Relaxed structures from a DFT study of these cases:
- MoO2Cl2 adsorbed on a full inhibitor layer of acetic acid (bound by AcOH → C2H3O2* + ½ H2; 7.6 per nm²) on bare Ru(0001)
- the reaction MoO2Cl2 → MoO2Cl* + Cl* at a full inhibitor layer of acetic acid (bound by AcOH → C2H3O2* + ½ H2; 7.6 per nm²) on bare Ru(0001)
- the reaction [C2H3O2]* + MoO2Cl2 → Cl* + [C2H3O2]MoO2Cl* at a full inhibitor layer of acetic acid (bound by AcOH → C2H3O2* + ½ H2; 7.6 per nm²) on bare Ru(0001)
- the reaction MoO2Cl2 → MoOCl2* + O* at a full inhibitor layer of acetic acid (bound by AcOH → C2H3O2* + ½ H2; 7.6 per nm²) on bare Ru(0001)
- MoO2Cl2 adsorbed on a full inhibitor layer of acetic acid (bound by AcOH → C2H3O2* + ½ H2; 7.6 per nm²), less one molecule per cell, on bare Ru(0001)
- the reaction [C2H3O2]* + MoO2Cl2 → Cl* + [C2H3O2]MoO2Cl* at a full inhibitor layer of acetic acid (bound by AcOH → C2H3O2* + ½ H2; 7.6 per nm²), less one molecule per cell, on bare Ru(0001)
- the reaction MoO2Cl2 → MoO2Cl* + Cl* at a full inhibitor layer of acetic acid (bound by AcOH → C2H3O2* + ½ H2; 7.6 per nm²), less one molecule per cell, on bare Ru(0001)
- the reaction MoO2Cl2 → MoOCl2* + O* at a full inhibitor layer of acetic acid (bound by AcOH → C2H3O2* + ½ H2; 7.6 per nm²), less one molecule per cell, on bare Ru(0001)

They can include metastable forms and reference structures, such as a clean host or a free molecule. Learned potentials proposed many of the starting structures, and made any amorphous part.

A slab (C24Cl2H36MoO26Ru100), relaxed in r2SCAN+rVV10 with the first 50 atoms held:
189
Lattice="13.485 0 0 -6.7425 11.6784 0 0 0 30" pbc="T T F"
Ru 0 1.557 6
Ru 2.697 1.557 6
Ru 5.394 1.557 6
Ru 8.091 1.557 6
Ru 10.788 1.557 6
Ru -1.349 3.893 6
Ru 1.348 3.893 6
Ru 4.045 3.893 6
Ru 6.742 3.893 6
Ru 9.439 3.893 6
Ru -2.697 6.229 6
Ru 0 6.229 6
Ru 2.697 6.229 6
Ru 5.394 6.229 6
Ru 8.091 6.229 6
Ru -4.046 8.564 6
Ru -1.349 8.564 6
Ru 1.348 8.564 6
Ru 4.045 8.564 6
Ru 6.742 8.564 6
Ru -5.394 10.9 6
Ru -2.697 10.9 6
Ru 0 10.9 6
Ru 2.697 10.9 6
Ru 5.394 10.9 6
Ru 1.348 0.779 8.126
Ru 4.045 0.779 8.126
Ru 6.742 0.779 8.126
Ru 9.439 0.779 8.126
Ru 12.136 0.779 8.126
Ru 0 3.114 8.126
Ru 2.697 3.114 8.126
Ru 5.394 3.114 8.126
Ru 8.091 3.114 8.126
Ru 10.788 3.114 8.126
Ru -1.349 5.45 8.126
Ru 1.348 5.45 8.126
Ru 4.045 5.45 8.126
Ru 6.742 5.45 8.126
Ru 9.439 5.45 8.126
Ru -2.697 7.786 8.126
Ru 0 7.786 8.126
Ru 2.697 7.786 8.126
Ru 5.394 7.786 8.126
Ru 8.091 7.786 8.126
Ru -4.046 10.121 8.126
Ru -1.349 10.121 8.126
Ru 1.348 10.121 8.126
Ru 4.045 10.121 8.126
Ru 6.742 10.121 8.126
Ru 0.003 1.561 10.246
Ru 4.051 3.888 10.246
Ru 2.688 6.224 10.24
Ru 5.389 6.224 10.248
Ru 1.349 8.566 10.249
Ru 4.045 8.569 10.242
Ru 5.4 10.908 10.249
Ru 2.702 1.552 10.253
Ru 5.399 1.555 10.258
Ru 8.089 1.557 10.255
Ru 10.793 1.562 10.26
Ru -1.349 3.893 10.256
Ru 1.351 3.896 10.251
Ru 6.747 3.894 10.26
Ru 9.442 3.887 10.267
Ru -2.704 6.229 10.25
Ru -0.004 6.231 10.251
Ru 8.091 6.222 10.253
Ru -4.044 8.559 10.253
Ru -1.35 8.567 10.256
Ru 6.747 8.566 10.251
Ru -5.402 10.895 10.259
Ru -2.696 10.898 10.26
Ru -0.005 10.898 10.259
Ru 2.696 10.904 10.254
Ru 5.392 7.782 12.235
Ru 1.352 0.749 12.284
Ru 4.074 0.792 12.298
Ru 6.776 0.751 12.3
Ru 9.484 0.796 12.302
Ru 12.142 0.78 12.292
Ru 0.038 3.113 12.29
Ru 2.679 3.119 12.286
Ru 5.394 3.089 12.296
Ru 8.098 3.123 12.302
Ru 10.824 3.141 12.311
Ru -1.37 5.446 12.284
Ru 4.038 5.443 12.27
Ru 9.399 5.442 12.308
Ru 1.335 5.482 12.291
Ru 6.683 5.471 12.306
Ru -2.694 7.796 12.296
Ru 0.024 7.774 12.288
Ru 2.733 7.802 12.276
Ru 8.082 7.785 12.282
Ru -4.064 10.145 12.3
Ru -1.367 10.094 12.308
Ru 1.338 10.134 12.293
Ru 4.045 10.105 12.277
Ru 6.726 10.076 12.305
O 1.398 0.579 14.333
O 12.007 0.756 14.337
O 0.263 3.098 14.338
O 2.502 3.141 14.339
O 8.132 3.306 14.348
O -1.448 5.334 14.333
O 4.111 5.454 14.311
O 1.301 5.7 14.348
O 0.184 7.64 14.338
O 3.011 7.928 14.345
O 7.952 7.851 14.329
O -2.63 7.951 14.341
O 4.022 9.921 14.34
O 6.954 0.565 14.352
O 9.763 0.847 14.359
O 4.225 0.943 14.359
O 5.337 2.888 14.353
O 11.015 3.344 14.393
O 9.141 5.314 14.364
O 6.342 5.605 14.407
O 6.655 9.682 14.386
O -1.482 9.883 14.367
O 1.282 10.277 14.358
O -4.167 10.358 14.382
C 10.894 0.821 14.925
C 4.839 1.885 14.935
C 1.383 3.104 14.921
C -1.929 4.343 14.945
C 8.559 4.343 14.927
C 5.2 5.484 14.941
C 0.805 6.708 14.92
C 7.278 8.725 14.932
C -2.075 8.918 14.93
C 3.565 8.905 14.924
C -4.742 11.333 14.941
C 0.782 11.281 14.935
C 10.91 0.857 16.423
C 5 1.803 16.423
C 1.376 3.109 16.414
C -1.859 4.405 16.441
C 8.374 4.39 16.415
C 5.088 5.363 16.433
C 0.957 6.817 16.406
C 7.185 8.568 16.423
C 3.73 8.819 16.413
C -2.099 8.903 16.429
C 0.847 11.326 16.431
C -4.745 11.414 16.437
H 7.357 4.088 16.649
H 6.506 7.742 16.633
H 2.654 0.55 16.74
H 5.99 2.166 16.694
H 5.174 4.31 16.695
H -0.82 4.495 16.747
H 1.879 6.333 16.722
H 4.024 7.812 16.697
H 0.968 7.865 16.698
H 7.722 0.674 16.767
H 4.881 0.776 16.757
H 11.887 1.171 16.782
H 10.13 1.525 16.785
H 0.523 2.551 16.796
H 2.301 2.713 16.816
H 1.289 4.141 16.754
H -2.385 5.299 16.78
H 8.576 5.386 16.801
H 4.106 5.694 16.76
H -2.909 8.269 16.784
H 8.161 8.294 16.822
H -1.154 8.492 16.786
H 4.471 9.534 16.756
H -2.203 9.915 16.815
H 1.659 10.706 16.797
H -0.093 10.945 16.834
H 3.952 11.537 16.804
H -5.751 11.656 16.78
H 4.263 2.428 16.929
H 11.201 3.521 16.904
H 9.045 3.671 16.885
H 0.12 6.331 16.909
H 2.778 9.016 16.905
H 6.808 9.467 16.901
H -4.399 10.49 16.889
H 5.875 5.901 16.956
O 3.458 3.8 18.919
O 0.896 4.877 19.156
Cl 3.344 6.989 19.583
Mo 2.474 4.887 19.772
Cl 2.465 4.383 21.984

A slab (C24Cl2H36MoO26Ru100), relaxed in r2SCAN+rVV10 with the first 50 atoms held:
189
Lattice="13.485 0 0 -6.7425 11.6784 0 0 0 30" pbc="T T F"
Ru 0 1.557 6
Ru 2.697 1.557 6
Ru 5.394 1.557 6
Ru 8.091 1.557 6
Ru 10.788 1.557 6
Ru -1.349 3.893 6
Ru 1.348 3.893 6
Ru 4.045 3.893 6
Ru 6.742 3.893 6
Ru 9.439 3.893 6
Ru -2.697 6.229 6
Ru 0 6.229 6
Ru 2.697 6.229 6
Ru 5.394 6.229 6
Ru 8.091 6.229 6
Ru -4.046 8.564 6
Ru -1.349 8.564 6
Ru 1.348 8.564 6
Ru 4.045 8.564 6
Ru 6.742 8.564 6
Ru -5.394 10.9 6
Ru -2.697 10.9 6
Ru 0 10.9 6
Ru 2.697 10.9 6
Ru 5.394 10.9 6
Ru 1.348 0.779 8.126
Ru 4.045 0.779 8.126
Ru 6.742 0.779 8.126
Ru 9.439 0.779 8.126
Ru 12.136 0.779 8.126
Ru 0 3.114 8.126
Ru 2.697 3.114 8.126
Ru 5.394 3.114 8.126
Ru 8.091 3.114 8.126
Ru 10.788 3.114 8.126
Ru -1.349 5.45 8.126
Ru 1.348 5.45 8.126
Ru 4.045 5.45 8.126
Ru 6.742 5.45 8.126
Ru 9.439 5.45 8.126
Ru -2.697 7.786 8.126
Ru 0 7.786 8.126
Ru 2.697 7.786 8.126
Ru 5.394 7.786 8.126
Ru 8.091 7.786 8.126
Ru -4.046 10.121 8.126
Ru -1.349 10.121 8.126
Ru 1.348 10.121 8.126
Ru 4.045 10.121 8.126
Ru 6.742 10.121 8.126
Ru 0.004 1.562 10.247
Ru 4.05 3.888 10.247
Ru 2.688 6.223 10.24
Ru 5.388 6.223 10.248
Ru 1.349 8.567 10.249
Ru 4.045 8.569 10.241
Ru 5.399 10.908 10.248
Ru 2.701 1.552 10.255
Ru 5.4 1.555 10.258
Ru 8.09 1.556 10.255
Ru 10.793 1.562 10.259
Ru -1.348 3.893 10.256
Ru 1.351 3.895 10.252
Ru 6.747 3.894 10.26
Ru 9.442 3.888 10.266
Ru -2.705 6.23 10.252
Ru -0.004 6.231 10.251
Ru 8.091 6.222 10.254
Ru -4.044 8.558 10.255
Ru -1.351 8.567 10.257
Ru 6.749 8.566 10.251
Ru -5.402 10.896 10.259
Ru -2.696 10.898 10.259
Ru -0.005 10.898 10.259
Ru 2.696 10.904 10.256
Ru 5.392 7.782 12.235
Ru 1.354 0.749 12.287
Ru 4.075 0.792 12.297
Ru 6.777 0.751 12.3
Ru 9.486 0.796 12.305
Ru 12.142 0.779 12.289
Ru 0.038 3.113 12.294
Ru 2.679 3.119 12.289
Ru 5.394 3.09 12.295
Ru 8.098 3.123 12.301
Ru 10.823 3.141 12.31
Ru -1.371 5.446 12.284
Ru 4.038 5.444 12.271
Ru 9.399 5.442 12.31
Ru 1.335 5.481 12.291
Ru 6.683 5.471 12.307
Ru -2.693 7.796 12.301
Ru 0.024 7.774 12.287
Ru 2.732 7.802 12.272
Ru 8.082 7.786 12.286
Ru -4.064 10.144 12.299
Ru -1.367 10.095 12.308
Ru 1.337 10.136 12.295
Ru 4.045 10.103 12.278
Ru 6.726 10.077 12.302
O 1.403 0.575 14.34
O 6.96 0.576 14.349
O 12.018 0.752 14.33
O 2.503 3.141 14.35
O 8.13 3.303 14.345
O -1.453 5.334 14.333
O 4.109 5.458 14.316
O 1.296 5.695 14.347
O 0.183 7.637 14.334
O 2.995 7.923 14.334
O 7.939 7.855 14.336
O -2.623 7.957 14.347
O 4.018 9.91 14.341
O 9.775 0.848 14.365
O 4.229 0.941 14.36
O 5.339 2.888 14.354
O 0.264 3.098 14.351
O 11.013 3.341 14.39
O 9.138 5.312 14.368
O 6.341 5.602 14.408
O 6.65 9.692 14.378
O -1.476 9.888 14.363
O 1.283 10.286 14.359
O -4.165 10.352 14.376
C 10.908 0.82 14.925
C 4.847 1.881 14.931
C 1.384 3.104 14.93
C -1.936 4.342 14.942
C 8.556 4.338 14.927
C 5.2 5.487 14.943
C 0.792 6.7 14.92
C 7.255 8.726 14.931
C -2.066 8.926 14.933
C 3.535 8.903 14.921
C -4.742 11.322 14.941
C 0.796 11.299 14.937
C 10.951 0.854 16.422
C 5.015 1.792 16.42
C 1.383 3.099 16.428
C -1.87 4.403 16.438
C 8.373 4.376 16.415
C 5.092 5.373 16.436
C 0.91 6.801 16.408
C 7.109 8.559 16.416
C 3.628 8.84 16.413
C -2.084 8.924 16.431
C -4.737 11.385 16.438
C 0.896 11.36 16.429
H 7.356 4.073 16.647
H 6.334 7.812 16.593
H 2.741 0.448 16.747
H 4.981 0.753 16.739
H 5.968 2.234 16.702
H 5.128 4.313 16.686
H -0.828 4.494 16.735
H 0.979 7.844 16.705
H 3.772 7.814 16.743
H 1.027 0.032 16.792
H 7.528 0.705 16.775
H 11.887 1.298 16.753
H 10.096 1.399 16.819
H 0.496 2.596 16.807
H 2.276 2.616 16.81
H 1.385 4.133 16.777
H -2.395 5.298 16.776
H 8.574 5.37 16.808
H 4.131 5.754 16.773
H 1.782 6.255 16.761
H 8.037 8.179 16.841
H -2.868 8.265 16.799
H -1.121 8.567 16.799
H 2.685 9.187 16.839
H 4.433 9.469 16.779
H -2.226 9.937 16.804
H 1.856 10.971 16.754
H 4.164 11.511 16.803
H 4.22 2.345 16.921
H 11.189 3.519 16.899
H 9.043 3.652 16.88
H 0.015 6.387 16.874
H 6.807 9.485 16.897
H -4.469 10.428 16.874
H 0.119 10.736 16.873
H 5.911 5.868 16.951
O 0.849 9.062 18.841
Cl 3.187 6.88 19.544
Cl 3.662 10.501 19.674
Mo 2.108 8.852 19.96
O 1.518 8.87 21.537

A slab (C24Cl2H36MoO26Ru100, net moment 0.5 μB), relaxed in r2SCAN+rVV10 with the first 50 atoms held:
189
Lattice="13.485 0 0 -6.7425 11.6784 0 0 0 30" pbc="T T F"
Ru 0 1.557 6
Ru 2.697 1.557 6
Ru 5.394 1.557 6
Ru 8.091 1.557 6
Ru 10.788 1.557 6
Ru -1.349 3.893 6
Ru 1.348 3.893 6
Ru 4.045 3.893 6
Ru 6.742 3.893 6
Ru 9.439 3.893 6
Ru -2.697 6.229 6
Ru 0 6.229 6
Ru 2.697 6.229 6
Ru 5.394 6.229 6
Ru 8.091 6.229 6
Ru -4.046 8.564 6
Ru -1.349 8.564 6
Ru 1.348 8.564 6
Ru 4.045 8.564 6
Ru 6.742 8.564 6
Ru -5.394 10.9 6
Ru -2.697 10.9 6
Ru 0 10.9 6
Ru 2.697 10.9 6
Ru 5.394 10.9 6
Ru 1.348 0.779 8.126
Ru 4.045 0.779 8.126
Ru 6.742 0.779 8.126
Ru 9.439 0.779 8.126
Ru 12.136 0.779 8.126
Ru 0 3.114 8.126
Ru 2.697 3.114 8.126
Ru 5.394 3.114 8.126
Ru 8.091 3.114 8.126
Ru 10.788 3.114 8.126
Ru -1.349 5.45 8.126
Ru 1.348 5.45 8.126
Ru 4.045 5.45 8.126
Ru 6.742 5.45 8.126
Ru 9.439 5.45 8.126
Ru -2.697 7.786 8.126
Ru 0 7.786 8.126
Ru 2.697 7.786 8.126
Ru 5.394 7.786 8.126
Ru 8.091 7.786 8.126
Ru -4.046 10.121 8.126
Ru -1.349 10.121 8.126
Ru 1.348 10.121 8.126
Ru 4.045 10.121 8.126
Ru 6.742 10.121 8.126
Ru 0.003 1.561 10.247
Ru 4.05 3.889 10.247
Ru 2.688 6.224 10.241
Ru 5.388 6.222 10.247
Ru 1.349 8.566 10.25
Ru 4.044 8.57 10.241
Ru 5.4 10.908 10.25
Ru 2.702 1.552 10.254
Ru 5.4 1.555 10.258
Ru 8.089 1.556 10.255
Ru 10.793 1.562 10.26
Ru -1.349 3.893 10.256
Ru 1.351 3.896 10.251
Ru 6.748 3.894 10.26
Ru 9.442 3.887 10.267
Ru -2.705 6.229 10.251
Ru -0.004 6.231 10.251
Ru 8.092 6.222 10.253
Ru -4.044 8.558 10.254
Ru -1.35 8.567 10.257
Ru 6.749 8.566 10.251
Ru -5.403 10.895 10.259
Ru -2.696 10.898 10.26
Ru -0.005 10.898 10.259
Ru 2.696 10.905 10.255
Ru 5.392 7.782 12.234
Ru 1.353 0.749 12.285
Ru 6.776 0.75 12.301
Ru 4.075 0.794 12.299
Ru 9.485 0.796 12.303
Ru 12.141 0.78 12.292
Ru 0.039 3.113 12.291
Ru 2.678 3.119 12.286
Ru 5.394 3.089 12.296
Ru 8.098 3.123 12.302
Ru 10.825 3.142 12.312
Ru -1.37 5.446 12.285
Ru 4.039 5.443 12.271
Ru 9.399 5.44 12.309
Ru 1.335 5.482 12.292
Ru 6.683 5.471 12.305
Ru -2.692 7.796 12.297
Ru 0.024 7.773 12.29
Ru 2.734 7.803 12.276
Ru 8.083 7.786 12.283
Ru -4.065 10.145 12.301
Ru -1.368 10.093 12.309
Ru 1.337 10.135 12.294
Ru 4.045 10.105 12.277
Ru 6.726 10.074 12.305
O 1.399 0.579 14.334
O 12.008 0.755 14.337
O 0.265 3.098 14.338
O 2.503 3.142 14.338
O 8.132 3.304 14.347
O -1.447 5.335 14.334
O 4.115 5.456 14.312
O 1.302 5.7 14.347
O 0.187 7.641 14.339
O 3.012 7.928 14.343
O 7.953 7.851 14.33
O -2.629 7.95 14.341
O 4.022 9.921 14.338
O 6.956 0.567 14.351
O 9.765 0.848 14.359
O 4.227 0.944 14.359
O 5.338 2.889 14.351
O 11.017 3.344 14.392
O 9.141 5.312 14.365
O 6.346 5.603 14.401
O 6.654 9.681 14.385
O -1.481 9.882 14.368
O 1.283 10.278 14.358
O -4.165 10.358 14.382
C 10.896 0.821 14.925
C 4.841 1.886 14.935
C 1.384 3.104 14.922
C -1.928 4.343 14.946
C 8.558 4.342 14.928
C 5.206 5.484 14.94
C 0.809 6.709 14.921
C 7.277 8.724 14.933
C -2.074 8.917 14.931
C 3.564 8.906 14.923
C -4.74 11.333 14.941
C 0.784 11.284 14.935
C 10.913 0.854 16.423
C 5.004 1.805 16.422
C 1.376 3.11 16.414
C -1.858 4.403 16.441
C 8.373 4.388 16.415
C 5.101 5.368 16.43
C 0.967 6.818 16.406
C 7.178 8.567 16.423
C 3.724 8.823 16.411
C -2.098 8.899 16.429
C 0.849 11.331 16.431
C -4.736 11.416 16.437
H 6.456 7.776 16.631
H 2.68 0.539 16.736
H 5.99 2.179 16.692
H 7.361 4.073 16.652
H 5.151 4.313 16.691
H -0.819 4.494 16.748
H 1.896 6.344 16.717
H 3.968 7.806 16.706
H 0.971 7.866 16.698
H 4.497 9.506 16.749
H 7.683 0.682 16.769
H 4.898 0.776 16.755
H 11.886 1.185 16.781
H 10.121 1.504 16.79
H 0.527 2.546 16.794
H 2.304 2.722 16.819
H 1.28 4.14 16.756
H -2.385 5.295 16.781
H 8.56 5.389 16.798
H 4.133 5.73 16.766
H 8.139 8.246 16.822
H -2.908 8.265 16.784
H -1.152 8.488 16.785
H -2.2 9.911 16.818
H 1.686 10.743 16.794
H -0.073 10.908 16.835
H 3.979 11.527 16.8
H -5.735 11.677 16.785
H 4.262 2.421 16.932
H 11.205 3.517 16.902
H 9.056 3.682 16.886
H 5.909 5.879 16.947
H 0.14 6.323 16.915
H 2.783 9.07 16.9
H 6.842 9.481 16.902
H -4.404 10.486 16.888
O 3.512 3.754 18.889
O 0.94 4.854 19.168
Cl 3.414 6.962 19.513
Mo 2.539 4.858 19.74
Cl 2.597 4.425 21.971

A slab (C24Cl2H36MoO26Ru100), relaxed in r2SCAN+rVV10 with the first 50 atoms held:
189
Lattice="13.485 0 0 -6.7425 11.6784 0 0 0 30" pbc="T T F"
Ru 0 1.557 6
Ru 2.697 1.557 6
Ru 5.394 1.557 6
Ru 8.091 1.557 6
Ru 10.788 1.557 6
Ru -1.349 3.893 6
Ru 1.348 3.893 6
Ru 4.045 3.893 6
Ru 6.742 3.893 6
Ru 9.439 3.893 6
Ru -2.697 6.229 6
Ru 0 6.229 6
Ru 2.697 6.229 6
Ru 5.394 6.229 6
Ru 8.091 6.229 6
Ru -4.046 8.564 6
Ru -1.349 8.564 6
Ru 1.348 8.564 6
Ru 4.045 8.564 6
Ru 6.742 8.564 6
Ru -5.394 10.9 6
Ru -2.697 10.9 6
Ru 0 10.9 6
Ru 2.697 10.9 6
Ru 5.394 10.9 6
Ru 1.348 0.779 8.126
Ru 4.045 0.779 8.126
Ru 6.742 0.779 8.126
Ru 9.439 0.779 8.126
Ru 12.136 0.779 8.126
Ru 0 3.114 8.126
Ru 2.697 3.114 8.126
Ru 5.394 3.114 8.126
Ru 8.091 3.114 8.126
Ru 10.788 3.114 8.126
Ru -1.349 5.45 8.126
Ru 1.348 5.45 8.126
Ru 4.045 5.45 8.126
Ru 6.742 5.45 8.126
Ru 9.439 5.45 8.126
Ru -2.697 7.786 8.126
Ru 0 7.786 8.126
Ru 2.697 7.786 8.126
Ru 5.394 7.786 8.126
Ru 8.091 7.786 8.126
Ru -4.046 10.121 8.126
Ru -1.349 10.121 8.126
Ru 1.348 10.121 8.126
Ru 4.045 10.121 8.126
Ru 6.742 10.121 8.126
Ru 0.002 1.561 10.243
Ru -2.701 6.226 10.239
Ru -0.005 6.23 10.248
Ru 2.689 6.224 10.238
Ru 8.077 6.219 10.238
Ru -4.044 8.564 10.236
Ru -1.34 8.569 10.247
Ru 1.353 8.566 10.245
Ru 6.738 8.57 10.247
Ru -5.399 10.897 10.25
Ru -2.699 10.895 10.248
Ru 5.396 10.905 10.249
Ru 2.698 1.556 10.253
Ru 5.403 1.551 10.262
Ru 8.092 1.566 10.285
Ru 10.786 1.563 10.263
Ru -1.353 3.89 10.254
Ru 1.35 3.893 10.251
Ru 4.049 3.883 10.252
Ru 6.749 3.889 10.276
Ru 9.437 3.883 10.273
Ru 5.393 6.225 10.253
Ru 4.051 8.562 10.25
Ru 0 10.908 10.255
Ru 2.699 10.912 10.259
Ru 1.354 0.741 12.285
Ru 6.774 0.75 12.321
Ru 4.061 0.775 12.284
Ru 9.487 0.796 12.33
Ru 12.137 0.785 12.281
Ru 0.025 3.11 12.285
Ru 2.666 3.116 12.299
Ru 5.384 3.064 12.305
Ru 10.803 3.151 12.313
Ru -1.374 5.446 12.277
Ru 4.029 5.444 12.264
Ru 6.676 5.43 12.325
Ru 1.33 5.476 12.285
Ru 9.394 5.494 12.279
Ru -2.659 7.811 12.269
Ru 0.033 7.773 12.287
Ru 2.728 7.798 12.276
Ru 5.427 7.788 12.288
Ru 8.114 7.75 12.259
Ru -4.072 10.125 12.288
Ru -1.363 10.111 12.29
Ru 1.34 10.134 12.273
Ru 4.034 10.102 12.288
Ru 6.724 10.093 12.291
Ru 8.102 3.128 12.358
O 1.403 0.521 14.332
O 12.023 0.753 14.314
O 4.152 0.871 14.343
O 0.198 3.079 14.333
O -1.516 5.363 14.33
O 4.043 5.444 14.287
O 1.26 5.658 14.341
Cl 8.685 6.677 14.294
O 0.186 7.623 14.347
O 2.876 7.946 14.333
O -2.457 7.985 14.308
O 1.245 10.213 14.318
O 6.92 0.498 14.407
O 9.779 0.818 14.426
O 5.288 2.797 14.375
O 2.439 3.106 14.376
O 10.892 3.4 14.397
O 6.27 5.262 14.393
O 5.691 7.853 14.367
O 3.923 9.921 14.361
O 6.686 9.85 14.366
O -1.471 9.982 14.355
O -4.197 10.271 14.358
O 8.167 3.333 14.494
C 10.93 0.733 14.941
C 4.723 1.822 14.938
C 1.309 3.054 14.931
C -2.034 4.391 14.941
C 5.128 5.29 14.915
C 0.768 6.664 14.92
C 6.322 8.787 14.934
C 3.401 8.922 14.928
C -2.016 8.989 14.916
C 0.655 11.136 14.938
C -4.791 11.23 14.925
C 8.254 3.483 15.696
H 7.605 1.551 16.174
O 8.577 4.651 16.251
C 11.076 0.614 16.432
C 4.716 1.796 16.437
C 1.252 2.986 16.429
C -1.964 4.45 16.435
C 4.993 5.148 16.398
C 0.865 6.705 16.416
H 7.779 8.4 16.397
C 6.706 8.603 16.372
C 3.431 8.87 16.427
C -2.151 8.972 16.406
C 0.545 10.94 16.424
C -4.857 11.25 16.422
H 3.994 4.786 16.636
H 0.364 9.886 16.617
H 5.185 11.648 16.644
C 8.075 2.381 16.676
H 0.318 2.527 16.744
H -0.932 4.289 16.74
H 1.785 6.221 16.74
H -3.093 8.5 16.676
H -5.865 11.528 16.727
H 2.563 0.337 16.794
H 4.517 0.791 16.8
H 11.295 1.6 16.848
H 5.659 2.155 16.827
H 2.084 2.414 16.823
H 3.944 2.474 16.797
H 1.316 3.999 16.831
H 5.745 4.474 16.795
H -2.26 5.446 16.771
H 0.013 6.18 16.848
H 0.843 7.732 16.768
H 3.617 7.849 16.755
H 6.189 7.76 16.819
H -1.356 8.356 16.83
H 2.459 9.174 16.812
H 4.185 9.541 16.826
H -2.086 9.975 16.819
H -4.576 10.293 16.849
H -0.258 11.533 16.849
H 10.18 0.217 16.9
H 10.903 3.688 16.896
H 5.137 6.114 16.881
H 6.525 9.507 16.95
H 1.482 11.223 16.904
H 9.059 2.086 17.04
H 7.5 2.71 17.545
Mo 8.592 5.41 18.035
O 9.313 6.944 17.959
O 7.016 5.499 18.649
Cl 9.784 4.038 19.428
